Relaxed structures from a DFT study of interstitial Al at the Si core of the basal 90° Shockley partial in SiC (P63mc)

They can include metastable forms and reference structures, such as a clean host or a free molecule. Learned potentials proposed many of the starting structures, and made any amorphous part.

The defect in the dipole's cell (AlC448Si448, net moment 1 μB), relaxed in r2SCAN:
897
Lattice="19.5527 -20.1928 -1.5565 17.7566 20.1928 1.5522 0 0 12.3107" pbc="T T T"
Si 8.977 -2.388 -0.184
C 8.893 -5.508 -0.063
Si 30.444 -2.138 -0.068
C 17.587 -17.968 -0.014
Si 19.378 -17.343 -0.009
C 19.458 -15.45 -0.011
Si 15.938 -14.802 -0.011
Si 21.246 -14.823 -0.012
C 15.968 -12.912 -0.011
C 21.284 -12.92 -0.014
Si 14.203 -12.283 -0.011
Si 19.511 -12.29 -0.012
Si 24.854 -12.305 -0.022
C 14.202 -10.409 -0.012
C 19.519 -10.398 -0.012
C 24.867 -10.392 -0.017
Si 12.427 -9.797 -0.013
Si 17.739 -9.77 -0.011
Si 23.084 -9.752 -0.014
Si 28.437 -9.759 -0.019
C 12.409 -7.923 -0.018
C 17.715 -7.877 -0.01
C 23.075 -7.839 -0.012
C 28.452 -7.828 -0.013
Si 8.885 -7.357 -0.034
Si 14.167 -7.288 -0.011
Si 19.483 -7.242 -0.01
Si 24.858 -7.19 -0.014
Si 30.253 -7.218 -0.017
C 14.124 -5.411 -0.008
C 19.424 -5.352 -0.008
C 24.828 -5.273 -0.012
C 30.294 -5.31 -0.019
Si 10.645 -4.89 -0.019
Si 5.42 -4.814 -0.021
Si 15.865 -4.752 -0.006
Si 21.186 -4.704 -0.009
Si 32.117 -4.701 -0.013
Si 26.624 -4.61 0.011
C 10.654 -3.059 -0.009
C 5.506 -2.927 -0.019
C 15.76 -2.86 0.001
C 21.052 -2.808 -0.005
C 32.235 -2.795 -0.013
Si 13.979 -2.256 0.003
Si 3.809 -2.238 0.011
Si 19.236 -2.196 -0.001
Si 24.555 -2.091 0.026
C 13.773 -0.368 0.028
C 19.024 -0.311 0.006
C 36.038 -0.305 -0.001
C 26.505 -2.669 0.115
C 4.068 -0.344 0.071
Si 5.941 0.245 0.122
Si 11.983 0.228 0.07
Si 27.113 0.576 0.41
Si 9.404 0.204 1.201
C 8.08 -3.03 1.363
Si 25.033 0.551 1.433
C 8.965 2.096 1.413
C 20.24 -17.98 1.533
C 22.123 -15.464 1.528
C 16.807 -15.437 1.527
Si 18.585 -14.811 1.527
Si 23.922 -14.848 1.52
C 13.324 -12.891 1.529
C 18.623 -12.915 1.526
C 23.955 -12.935 1.519
Si 16.855 -12.287 1.527
Si 22.179 -12.293 1.524
C 11.548 -10.417 1.528
C 16.857 -10.403 1.527
C 22.19 -10.392 1.525
C 27.541 -10.405 1.519
Si 9.772 -9.812 1.526
Si 15.081 -9.782 1.527
Si 20.406 -9.763 1.527
Si 25.762 -9.749 1.522
C 9.765 -7.948 1.512
C 15.058 -7.899 1.526
C 20.387 -7.862 1.528
C 25.763 -7.825 1.525
Si 11.528 -7.33 1.527
Si 16.818 -7.261 1.529
Si 22.163 -7.224 1.528
Si 27.553 -7.183 1.526
C 6.265 -5.458 1.516
C 11.508 -5.469 1.529
C 16.762 -5.376 1.532
C 22.109 -5.328 1.529
C 27.559 -5.257 1.532
Si 8.036 -4.879 1.458
Si 13.238 -4.791 1.53
Si 18.513 -4.728 1.532
Si 23.882 -4.671 1.53
Si 29.397 -4.661 1.517
C 2.915 -2.872 1.543
C 13.162 -2.9 1.542
C 18.386 -2.835 1.535
C 23.735 -2.776 1.543
C 29.465 -2.763 1.496
Si 6.384 -2.358 1.526
Si 11.393 -2.313 1.526
Si 16.59 -2.218 1.542
Si 21.897 -2.17 1.54
Si 33.156 -2.182 1.531
C 21.653 -0.288 1.546
C 33.38 -0.287 1.504
Si 19.86 0.332 1.549
Si 35.18 0.333 1.526
Si 29.931 0.379 1.516
C 19.704 2.224 1.548
Si 5.187 2.799 1.544
Si 10.748 2.758 1.515
Si 16.139 2.822 1.548
Si 31.858 2.884 1.543
C 5.251 4.7 1.534
C 10.685 4.66 1.53
C 16.059 4.712 1.544
C 31.919 4.77 1.543
Si 7.058 5.311 1.507
Si 12.466 5.315 1.539
Si 17.829 5.356 1.546
C 7.078 7.234 1.525
C 12.443 7.225 1.54
C 17.796 7.251 1.545
C 28.424 7.315 1.545
Si 10.655 7.853 1.537
Si 16.012 7.868 1.543
Si 21.337 7.891 1.548
C 10.661 9.77 1.54
C 16.012 9.761 1.543
C 21.33 9.767 1.544
C 26.644 9.773 1.541
Si 14.236 10.395 1.544
Si 19.561 10.396 1.544
Si 24.868 10.381 1.542
C 24.869 12.248 1.536
C 14.267 12.299 1.548
C 19.58 12.286 1.544
Si 16.056 12.923 1.548
Si 21.355 12.898 1.542
C 21.402 14.779 1.543
Si 27.665 -2.083 1.598
C 11.151 -0.423 1.592
C 1.364 -0.317 1.552
C 16.37 -0.332 1.561
Si 3.167 0.304 1.568
Si 14.554 0.284 1.584
C 3.361 2.196 1.551
C 14.37 2.177 1.551
C 30.081 2.275 1.555
C 24.885 2.404 1.561
Si 21.446 2.872 1.551
Si 26.643 3.002 1.615
C 21.383 4.756 1.552
C 26.655 4.852 1.582
Si 23.134 5.413 1.562
Si 28.421 5.451 1.551
C 23.113 7.289 1.554
Si 26.648 7.913 1.552
C 16.124 14.816 1.553
Si 17.918 15.446 1.552
C 18.049 17.342 1.563
Si 16.311 17.99 1.566
C 28.15 -0.236 1.719
C 6.753 -0.522 1.758
C 8.282 -0.528 2.473
Si 8.813 -2.359 2.907
Si 8.885 -7.344 3.047
C 8.882 -5.483 3.021
Si 10.62 -4.835 3.05
Si 24.655 -2.113 3.043
C 30.823 -0.257 3.013
C 24.383 -0.231 3.018
Si 7.942 2.721 2.971
C 7.954 4.644 3.025
C 17.581 -17.967 3.065
Si 19.373 -17.342 3.069
C 19.455 -15.449 3.067
Si 15.95 -14.788 3.067
Si 21.243 -14.822 3.065
C 15.976 -12.903 3.067
C 21.283 -12.92 3.063
Si 14.207 -12.284 3.069
Si 19.51 -12.29 3.065
Si 24.856 -12.308 3.056
C 14.205 -10.411 3.067
C 19.518 -10.398 3.066
C 24.867 -10.395 3.061
Si 12.43 -9.802 3.066
Si 17.738 -9.771 3.067
Si 23.084 -9.754 3.064
Si 28.436 -9.758 3.059
C 12.415 -7.933 3.06
C 17.713 -7.879 3.067
C 23.074 -7.843 3.066
C 28.447 -7.829 3.066
Si 14.169 -7.289 3.064
Si 19.481 -7.245 3.068
Si 24.857 -7.196 3.065
Si 30.244 -7.207 3.069
C 14.127 -5.412 3.065
C 19.421 -5.356 3.07
C 24.826 -5.284 3.064
C 30.273 -5.289 3.076
Si 5.422 -4.819 3.065
Si 15.865 -4.75 3.071
Si 21.182 -4.709 3.068
Si 32.105 -4.703 3.069
Si 26.622 -4.618 3.068
C 5.513 -2.942 3.072
C 10.577 -2.94 3.056
C 15.756 -2.857 3.078
C 21.037 -2.818 3.066
C 32.202 -2.808 3.072
C 26.568 -2.683 3.063
Si 13.969 -2.25 3.086
Si 3.807 -2.248 3.08
Si 19.23 -2.199 3.073
Si 30.423 -2.121 3.064
C 13.686 -0.368 3.141
C 3.986 -0.349 3.109
C 19.015 -0.315 3.078
C 36.021 -0.304 3.075
Si 5.775 0.242 3.145
Si 0.521 0.321 3.093
Si 17.223 0.312 3.089
Si 22.524 0.365 3.063
Si 32.572 0.353 3.051
C 6.073 2.133 3.066
C 11.655 2.119 3.086
C 17.053 2.205 3.085
C 32.713 2.248 3.075
C 22.336 2.252 3.091
Si 2.494 2.832 3.092
Si 13.443 2.782 3.09
Si 18.806 2.846 3.084
Si 24.054 2.937 3.117
Si 34.489 2.866 3.076
Si 29.274 2.987 3.094
C 13.371 4.681 3.081
C 18.73 4.733 3.084
C 24.02 4.807 3.11
C 29.297 4.84 3.085
Si 9.757 5.28 3.064
Si 15.151 5.335 3.083
Si 20.49 5.378 3.088
Si 25.774 5.447 3.116
Si 31.068 5.427 3.083
C 9.758 7.209 3.074
C 15.12 7.237 3.082
C 20.459 7.265 3.086
C 25.766 7.312 3.096
Si 7.979 7.866 3.067
Si 13.333 7.858 3.081
Si 18.681 7.878 3.084
Si 23.99 7.905 3.092
Si 29.308 7.911 3.084
C 13.336 9.762 3.082
C 18.676 9.764 3.083
C 23.985 9.77 3.083
Si 11.559 10.414 3.08
Si 16.904 10.395 3.083
Si 22.214 10.39 3.082
C 11.582 12.335 3.085
C 16.932 12.292 3.084
C 22.223 12.269 3.08
Si 13.382 12.943 3.083
Si 18.712 12.915 3.084
Si 23.996 12.866 3.074
C 13.438 14.843 3.086
C 18.774 14.804 3.088
Si 20.557 15.426 3.085
Si 15.248 15.461 3.088
C 15.367 17.361 3.093
Si 18.944 17.978 3.098
Si 11.812 0.219 3.187
C 27.519 2.369 3.152
Si 27.873 0.554 3.444
Si 8.343 0.214 4.293
C 8.066 -3.009 4.497
Si 29.971 0.526 4.476
C 8.795 2.083 4.503
C 20.24 -17.977 4.606
C 22.123 -15.462 4.602
C 16.806 -15.439 4.607
Si 18.585 -14.812 4.607
Si 23.922 -14.846 4.596
C 13.323 -12.895 4.609
C 18.623 -12.916 4.606
C 23.955 -12.935 4.595
Si 16.855 -12.287 4.607
Si 22.178 -12.294 4.601
C 11.549 -10.418 4.605
C 16.857 -10.403 4.607
C 22.189 -10.394 4.602
C 27.541 -10.405 4.597
Si 9.773 -9.813 4.601
Si 15.081 -9.781 4.606
Si 20.406 -9.763 4.605
Si 25.761 -9.75 4.6
C 9.766 -7.95 4.585
C 15.057 -7.897 4.605
C 20.386 -7.863 4.606
C 25.76 -7.827 4.604
Si 11.527 -7.328 4.59
Si 16.817 -7.261 4.606
Si 22.161 -7.225 4.606
Si 27.549 -7.18 4.605
C 6.266 -5.465 4.598
C 11.506 -5.463 4.583
C 16.761 -5.376 4.609
C 22.108 -5.33 4.606
C 27.538 -5.254 4.614
Si 8.027 -4.87 4.557
Si 13.244 -4.802 4.604
Si 18.512 -4.729 4.609
Si 23.883 -4.671 4.599
Si 29.348 -4.612 4.608
C 2.918 -2.867 4.618
C 13.177 -2.922 4.614
C 18.386 -2.837 4.612
C 23.738 -2.775 4.564
C 29.344 -2.643 4.621
Si 11.413 -2.366 4.626
Si 6.388 -2.299 4.609
Si 16.592 -2.219 4.617
Si 21.901 -2.171 4.59
Si 33.166 -2.181 4.596
C 1.379 -0.317 4.639
C 16.384 -0.333 4.625
C 21.657 -0.29 4.585
C 33.375 -0.286 4.604
Si 14.58 0.286 4.641
Si 19.862 0.331 4.605
Si 35.175 0.335 4.615
Si 25.098 0.395 4.62
C 3.375 2.191 4.633
C 14.385 2.179 4.624
C 19.7 2.223 4.62
C 24.95 2.289 4.644
C 30.144 2.378 4.623
Si 10.679 2.685 4.599
Si 5.207 2.785 4.627
Si 16.147 2.825 4.622
Si 21.443 2.871 4.625
Si 31.894 2.927 4.618
C 10.652 4.62 4.61
C 5.258 4.691 4.614
C 16.063 4.714 4.621
C 21.381 4.756 4.625
C 31.941 4.8 4.621
Si 7.065 5.298 4.587
Si 12.448 5.295 4.616
Si 17.831 5.358 4.622
Si 23.132 5.415 4.637
Si 28.424 5.439 4.636
C 7.081 7.226 4.603
C 12.434 7.214 4.617
C 17.796 7.252 4.622
C 23.111 7.29 4.63
C 28.425 7.308 4.626
Si 10.652 7.854 4.613
Si 16.012 7.869 4.62
Si 21.337 7.891 4.625
Si 26.649 7.91 4.631
C 10.66 9.771 4.616
C 16.011 9.762 4.62
C 21.33 9.767 4.621
C 26.644 9.77 4.619
Si 14.236 10.4 4.619
Si 19.561 10.395 4.621
Si 24.87 10.383 4.619
C 14.265 12.305 4.62
C 19.581 12.284 4.621
C 24.871 12.253 4.613
Si 16.055 12.925 4.621
Si 21.355 12.896 4.62
C 16.12 14.819 4.623
C 21.403 14.777 4.621
Si 17.914 15.448 4.625
C 18.036 17.347 4.631
Si 16.288 17.991 4.627
Si 27.361 -2.075 4.67
C 6.601 -0.402 4.687
Si 3.195 0.299 4.666
Si 26.665 2.973 4.68
C 26.658 4.832 4.654
C 11.02 -0.536 4.836
C 26.883 -0.238 4.804
C 9.482 -0.556 5.514
Si 8.977 -2.388 5.972
C 17.591 -17.966 6.141
Si 19.38 -17.342 6.146
C 19.459 -15.45 6.145
Si 15.939 -14.802 6.146
Si 21.247 -14.823 6.143
C 15.969 -12.912 6.145
C 21.284 -12.921 6.141
Si 14.204 -12.282 6.146
Si 19.512 -12.29 6.143
Si 24.854 -12.306 6.134
C 14.203 -10.408 6.144
C 19.518 -10.399 6.144
C 24.866 -10.393 6.14
Si 12.427 -9.797 6.143
Si 17.739 -9.77 6.145
Si 23.081 -9.756 6.142
Si 28.437 -9.757 6.137
C 12.409 -7.923 6.137
C 17.714 -7.878 6.145
C 23.069 -7.849 6.145
C 28.45 -7.825 6.142
Si 8.885 -7.357 6.122
Si 14.167 -7.288 6.144
Si 19.481 -7.244 6.145
Si 24.849 -7.201 6.144
Si 30.249 -7.209 6.132
C 8.893 -5.508 6.093
C 14.124 -5.411 6.147
C 19.422 -5.355 6.147
C 24.811 -5.297 6.149
C 30.286 -5.295 6.122
Si 10.646 -4.89 6.137
Si 5.42 -4.814 6.134
Si 15.866 -4.752 6.149
Si 21.183 -4.708 6.144
Si 32.112 -4.692 6.134
C 10.654 -3.059 6.147
C 5.506 -2.927 6.136
C 21.048 -2.812 6.137
C 26.421 -2.764 6.126
C 32.231 -2.786 6.121
Si 19.235 -2.197 6.147
Si 24.523 -2.107 6.123
Si 30.427 -2.125 6.141
C 24.181 -0.254 6.087
C 36.036 -0.304 6.144
C 30.648 -0.228 6.088
Si 22.454 0.367 6.132
Si 32.511 0.363 6.127
C 11.681 2.12 6.142
Si 7.953 2.725 6.09
C 7.958 4.647 6.125
Si 9.758 5.284 6.143
Si 7.979 7.867 6.145
Si 26.607 -4.641 6.17
C 15.761 -2.861 6.157
Si 13.979 -2.256 6.159
Si 3.809 -2.238 6.164
C 13.773 -0.368 6.184
C 4.068 -0.344 6.226
C 19.025 -0.312 6.153
Si 11.983 0.228 6.226
Si 0.519 0.324 6.164
Si 17.218 0.311 6.167
C 6.103 2.142 6.183
C 17.05 2.204 6.163
C 32.703 2.249 6.158
C 22.32 2.257 6.158
C 27.535 2.376 6.229
Si 2.492 2.836 6.166
Si 13.456 2.794 6.154
Si 18.805 2.844 6.161
Si 24.056 2.917 6.178
Si 29.282 2.946 6.179
Si 34.487 2.863 6.159
C 13.376 4.687 6.156
C 18.729 4.731 6.161
C 24.019 4.795 6.167
C 29.299 4.816 6.174
Si 15.154 5.338 6.158
Si 20.489 5.377 6.163
Si 25.773 5.436 6.188
Si 31.065 5.42 6.163
C 9.758 7.211 6.15
C 15.122 7.239 6.158
C 20.458 7.265 6.163
C 25.766 7.304 6.171
Si 13.334 7.857 6.155
Si 18.68 7.878 6.161
Si 23.991 7.902 6.166
Si 29.309 7.911 6.163
C 13.337 9.761 6.155
C 18.676 9.764 6.16
C 23.985 9.769 6.159
Si 11.56 10.412 6.155
Si 16.904 10.395 6.159
Si 22.214 10.389 6.16
C 11.585 12.329 6.156
C 16.932 12.292 6.159
C 22.224 12.268 6.158
Si 13.383 12.943 6.158
Si 18.712 12.915 6.159
Si 23.997 12.863 6.154
C 13.441 14.841 6.158
C 18.774 14.805 6.16
Si 20.558 15.429 6.161
Si 15.25 15.461 6.159
C 15.373 17.361 6.159
Si 18.945 17.979 6.169
Si 5.941 0.245 6.277
Si 27.169 0.583 6.512
Si 9.404 0.204 7.357
C 8.079 -3.03 7.519
Si 8.035 -4.879 7.613
Si 33.235 -2.185 7.644
Si 26.543 -1.665 7.609
Si 25.095 0.426 7.568
C 8.965 2.096 7.568
C 20.243 -17.98 7.688
C 22.124 -15.464 7.684
C 16.81 -15.437 7.684
Si 18.587 -14.81 7.683
Si 23.923 -14.848 7.676
C 13.323 -12.892 7.685
C 18.623 -12.915 7.682
C 23.955 -12.935 7.676
Si 16.855 -12.287 7.683
Si 22.179 -12.294 7.68
C 11.548 -10.418 7.683
C 16.857 -10.404 7.683
C 22.189 -10.394 7.682
C 27.542 -10.405 7.675
Si 9.772 -9.813 7.68
Si 15.081 -9.782 7.683
Si 20.405 -9.764 7.683
Si 25.764 -9.747 7.678
C 9.765 -7.948 7.668
C 15.058 -7.899 7.682
C 20.384 -7.865 7.685
C 25.768 -7.821 7.682
Si 11.528 -7.33 7.682
Si 16.818 -7.261 7.684
Si 22.158 -7.228 7.683
Si 27.562 -7.172 7.686
C 6.264 -5.458 7.671
C 11.508 -5.469 7.685
C 16.763 -5.375 7.687
C 22.1 -5.335 7.686
C 27.579 -5.233 7.697
Si 13.238 -4.791 7.685
Si 18.514 -4.728 7.687
Si 23.869 -4.677 7.683
Si 29.459 -4.651 7.694
C 2.913 -2.872 7.694
C 13.163 -2.9 7.698
C 18.391 -2.834 7.69
C 23.695 -2.785 7.676
Si 6.383 -2.358 7.681
Si 11.394 -2.313 7.681
Si 16.593 -2.217 7.697
Si 21.879 -2.167 7.682
C 11.151 -0.423 7.747
C 1.363 -0.316 7.704
C 16.372 -0.332 7.715
C 21.649 -0.284 7.686
C 33.396 -0.286 7.652
Si 3.166 0.304 7.722
Si 14.556 0.284 7.739
Si 19.859 0.334 7.695
Si 35.191 0.336 7.676
Si 29.937 0.361 7.697
C 3.361 2.196 7.705
C 14.37 2.177 7.706
C 19.699 2.226 7.699
C 24.892 2.344 7.721
C 30.081 2.264 7.725
Si 5.187 2.799 7.699
Si 10.748 2.758 7.67
Si 16.14 2.822 7.702
Si 21.441 2.877 7.697
Si 31.86 2.881 7.703
C 5.251 4.7 7.69
C 10.685 4.66 7.685
C 16.059 4.712 7.699
C 21.381 4.759 7.702
C 26.655 4.835 7.734
C 31.92 4.768 7.702
Si 7.058 5.311 7.663
Si 12.466 5.315 7.694
Si 17.829 5.356 7.7
Si 23.136 5.408 7.707
Si 28.419 5.446 7.707
C 7.078 7.234 7.68
C 12.443 7.225 7.695
C 17.796 7.251 7.7
C 23.113 7.286 7.703
C 28.422 7.312 7.701
Si 10.655 7.854 7.69
Si 16.012 7.868 7.698
Si 21.338 7.889 7.701
Si 26.648 7.91 7.706
C 10.66 9.77 7.692
C 16.012 9.761 7.698
C 21.331 9.766 7.699
C 26.644 9.772 7.695
Si 14.236 10.396 7.695
Si 19.562 10.395 7.699
Si 24.869 10.381 7.697
C 24.869 12.248 7.691
C 14.268 12.299 7.693
C 19.581 12.285 7.699
Si 16.056 12.923 7.696
Si 21.355 12.897 7.697
C 16.124 14.816 7.694
C 21.403 14.779 7.697
Si 17.918 15.447 7.698
C 18.048 17.343 7.7
Si 16.31 17.991 7.689
C 29.772 -2.81 7.752
Si 26.637 2.972 7.766
C 6.752 -0.522 7.913
C 28.118 -0.285 7.964
C 8.281 -0.528 8.628
Al 28.473 -2.096 9.004
Si 8.813 -2.359 9.062
Si 7.942 2.721 9.127
C 17.588 -17.966 9.222
Si 19.377 -17.341 9.225
C 19.457 -15.449 9.222
Si 15.947 -14.791 9.223
Si 21.245 -14.821 9.221
C 15.974 -12.905 9.223
C 21.283 -12.92 9.219
Si 14.206 -12.285 9.224
Si 19.51 -12.29 9.222
Si 24.857 -12.307 9.212
C 14.204 -10.412 9.223
C 19.518 -10.398 9.222
C 24.869 -10.392 9.217
Si 12.43 -9.802 9.221
Si 17.738 -9.771 9.223
Si 23.084 -9.754 9.22
Si 28.438 -9.757 9.216
C 12.416 -7.933 9.216
C 17.714 -7.878 9.223
C 23.073 -7.843 9.222
C 28.455 -7.827 9.223
Si 8.884 -7.344 9.202
Si 14.169 -7.289 9.219
Si 19.481 -7.244 9.223
Si 24.856 -7.196 9.221
Si 30.264 -7.233 9.22
C 8.882 -5.483 9.176
C 14.128 -5.412 9.22
C 19.421 -5.354 9.226
C 24.821 -5.283 9.222
C 30.325 -5.346 9.222
Si 5.42 -4.819 9.22
Si 10.619 -4.835 9.205
Si 15.866 -4.75 9.226
Si 21.182 -4.706 9.224
Si 32.163 -4.737 9.221
Si 26.616 -4.64 9.228
C 5.51 -2.941 9.228
C 10.577 -2.94 9.212
C 15.758 -2.856 9.234
C 32.463 -2.856 9.227
C 21.044 -2.812 9.228
C 26.453 -2.7 9.248
Si 3.803 -2.248 9.235
Si 13.971 -2.25 9.241
Si 19.233 -2.196 9.231
Si 30.805 -2.192 9.21
Si 24.536 -2.063 9.185
C 19.017 -0.312 9.231
C 30.87 -0.281 9.179
C 36.028 -0.304 9.229
C 24.297 -0.19 9.197
Si 0.526 0.321 9.248
Si 17.224 0.312 9.243
Si 22.483 0.387 9.213
Si 32.606 0.361 9.209
C 6.072 2.133 9.222
C 11.655 2.119 9.241
C 17.052 2.205 9.239
C 32.723 2.25 9.235
C 22.314 2.267 9.24
Si 2.496 2.832 9.247
Si 13.444 2.782 9.245
Si 18.805 2.847 9.237
Si 24.039 2.941 9.244
Si 34.497 2.868 9.233
C 7.954 4.644 9.181
C 13.372 4.681 9.236
C 18.73 4.733 9.239
C 29.296 4.839 9.243
Si 9.758 5.281 9.219
Si 15.152 5.334 9.239
Si 20.489 5.379 9.241
Si 31.066 5.426 9.239
C 9.758 7.209 9.229
C 15.122 7.236 9.237
C 20.459 7.266 9.24
C 25.765 7.31 9.248
Si 7.979 7.867 9.223
Si 13.334 7.857 9.236
Si 18.681 7.879 9.238
Si 23.99 7.904 9.243
Si 29.307 7.911 9.239
C 13.339 9.76 9.235
C 18.675 9.765 9.237
C 23.984 9.77 9.237
Si 11.562 10.41 9.229
Si 16.903 10.396 9.236
Si 22.213 10.39 9.237
C 11.588 12.325 9.227
C 16.93 12.294 9.237
C 22.222 12.27 9.236
Si 13.386 12.936 9.228
Si 18.71 12.916 9.238
Si 23.995 12.866 9.229
C 13.452 14.834 9.221
C 18.772 14.806 9.239
Si 20.556 15.427 9.238
Si 15.262 15.459 9.231
C 15.419 17.356 9.22
Si 18.941 17.979 9.245
C 13.687 -0.368 9.296
C 3.984 -0.349 9.264
Si 5.774 0.242 9.301
Si 11.813 0.219 9.343
C 27.513 2.382 9.32
Si 29.269 2.987 9.255
C 24.014 4.812 9.255
Si 25.77 5.444 9.263
Si 27.838 0.577 9.66
Si 8.343 0.214 10.448
C 29.683 -2.766 10.636
Si 29.979 0.495 10.638
C 9.766 -7.95 10.74
Si 11.527 -7.328 10.746
C 11.506 -5.463 10.738
Si 8.026 -4.87 10.712
Si 29.435 -4.644 10.734
C 8.065 -3.009 10.652
C 21.641 -0.282 10.749
C 8.795 2.083 10.658
Si 7.065 5.298 10.742
C 20.241 -17.978 10.763
C 22.123 -15.462 10.758
C 16.805 -15.44 10.762
Si 18.585 -14.812 10.762
Si 23.922 -14.846 10.751
C 13.32 -12.899 10.763
C 18.622 -12.916 10.761
C 23.955 -12.934 10.751
Si 16.854 -12.287 10.762
Si 22.179 -12.293 10.757
C 11.548 -10.417 10.76
C 16.857 -10.403 10.762
C 22.19 -10.392 10.759
C 27.542 -10.405 10.752
Si 9.773 -9.813 10.756
Si 15.081 -9.781 10.761
Si 20.407 -9.762 10.76
Si 25.764 -9.746 10.756
C 15.058 -7.897 10.76
C 20.388 -7.861 10.762
C 25.768 -7.818 10.759
Si 16.818 -7.26 10.762
Si 22.164 -7.221 10.761
Si 27.56 -7.17 10.763
C 6.265 -5.464 10.752
C 16.762 -5.375 10.765
C 22.112 -5.323 10.762
C 27.568 -5.22 10.77
Si 13.244 -4.802 10.759
Si 18.513 -4.727 10.766
Si 23.885 -4.661 10.76
C 2.915 -2.866 10.777
C 13.177 -2.922 10.769
C 18.39 -2.834 10.771
C 23.75 -2.755 10.76
Si 11.413 -2.366 10.781
Si 6.387 -2.299 10.764
Si 16.594 -2.218 10.774
Si 21.895 -2.161 10.764
Si 33.248 -2.187 10.792
C 6.6 -0.402 10.842
C 1.378 -0.317 10.797
C 16.386 -0.332 10.781
C 33.401 -0.289 10.766
Si 3.194 0.299 10.822
Si 14.581 0.286 10.797
Si 19.852 0.333 10.765
Si 35.191 0.336 10.775
Si 24.981 0.478 10.777
C 3.376 2.191 10.79
C 14.386 2.18 10.779
C 19.695 2.225 10.777
C 24.902 2.345 10.797
C 30.135 2.358 10.777
Si 10.679 2.685 10.754
Si 5.207 2.785 10.782
Si 16.148 2.825 10.778
Si 21.435 2.877 10.778
Si 31.889 2.921 10.775
Si 26.638 2.984 10.839
C 10.652 4.62 10.765
C 5.258 4.69 10.77
C 16.064 4.714 10.777
C 21.379 4.76 10.782
C 26.649 4.84 10.81
C 31.936 4.795 10.776
Si 12.449 5.295 10.771
Si 17.832 5.358 10.778
Si 23.128 5.423 10.785
Si 28.418 5.441 10.789
C 7.081 7.226 10.758
C 12.435 7.214 10.772
C 17.798 7.252 10.778
C 23.109 7.296 10.782
C 28.423 7.309 10.781
Si 10.653 7.854 10.768
Si 16.014 7.868 10.776
Si 21.335 7.893 10.78
Si 26.648 7.911 10.784
C 10.662 9.771 10.77
C 16.012 9.762 10.775
C 21.328 9.769 10.777
C 26.643 9.771 10.773
Si 14.237 10.398 10.774
Si 19.56 10.396 10.777
Si 24.869 10.382 10.774
C 14.265 12.304 10.774
C 19.579 12.286 10.777
C 24.87 12.252 10.768
Si 16.054 12.925 10.776
Si 21.354 12.897 10.775
C 16.122 14.821 10.777
C 21.401 14.778 10.776
Si 17.917 15.449 10.78
C 18.046 17.346 10.786
Si 16.306 17.991 10.782
Si 27.003 -1.868 10.874
C 11.02 -0.536 10.991
C 26.725 -0.081 10.985
C 9.482 -0.556 11.669
C 30.667 -0.241 12.234
Si 7.953 2.725 12.245
C 24.175 -0.235 12.288
Si 0.52 0.323 12.325
Si 17.217 0.312 12.326
Si 22.434 0.365 12.302
Si 32.52 0.359 12.28
C 6.103 2.142 12.338
C 11.681 2.121 12.297
C 17.051 2.204 12.321
C 32.704 2.246 12.311
C 22.314 2.259 12.317
Si 2.493 2.836 12.322
Si 13.456 2.794 12.309
Si 18.806 2.844 12.319
Si 29.258 2.935 12.332
Si 34.487 2.862 12.314
Si 24.029 2.962 12.325
C 7.958 4.648 12.28
C 13.376 4.688 12.311
C 18.73 4.732 12.319
C 24.01 4.822 12.326
C 29.288 4.809 12.325
Si 9.758 5.284 12.299
Si 15.154 5.338 12.313
Si 20.49 5.378 12.322
Si 25.77 5.448 12.343
Si 31.059 5.415 12.316
C 9.759 7.212 12.306
C 15.123 7.238 12.314
C 20.459 7.265 12.32
C 25.765 7.312 12.327
Si 7.979 7.866 12.3
Si 13.335 7.856 12.31
Si 18.681 7.879 12.317
Si 23.989 7.905 12.322
Si 29.308 7.913 12.317
C 13.341 9.759 12.312
C 18.675 9.765 12.316
C 23.984 9.77 12.315
Si 11.564 10.406 12.313
Si 16.903 10.396 12.315
Si 22.213 10.39 12.315
C 11.592 12.316 12.317
C 16.929 12.294 12.316
C 22.222 12.269 12.313
Si 13.389 12.932 12.32
Si 18.71 12.917 12.316
Si 23.996 12.864 12.309
C 13.458 14.828 12.328
C 18.772 14.807 12.319
Si 20.556 15.429 12.318
Si 15.266 15.457 12.325
C 15.427 17.353 12.342
Si 18.943 17.979 12.332
C 27.492 2.371 12.393
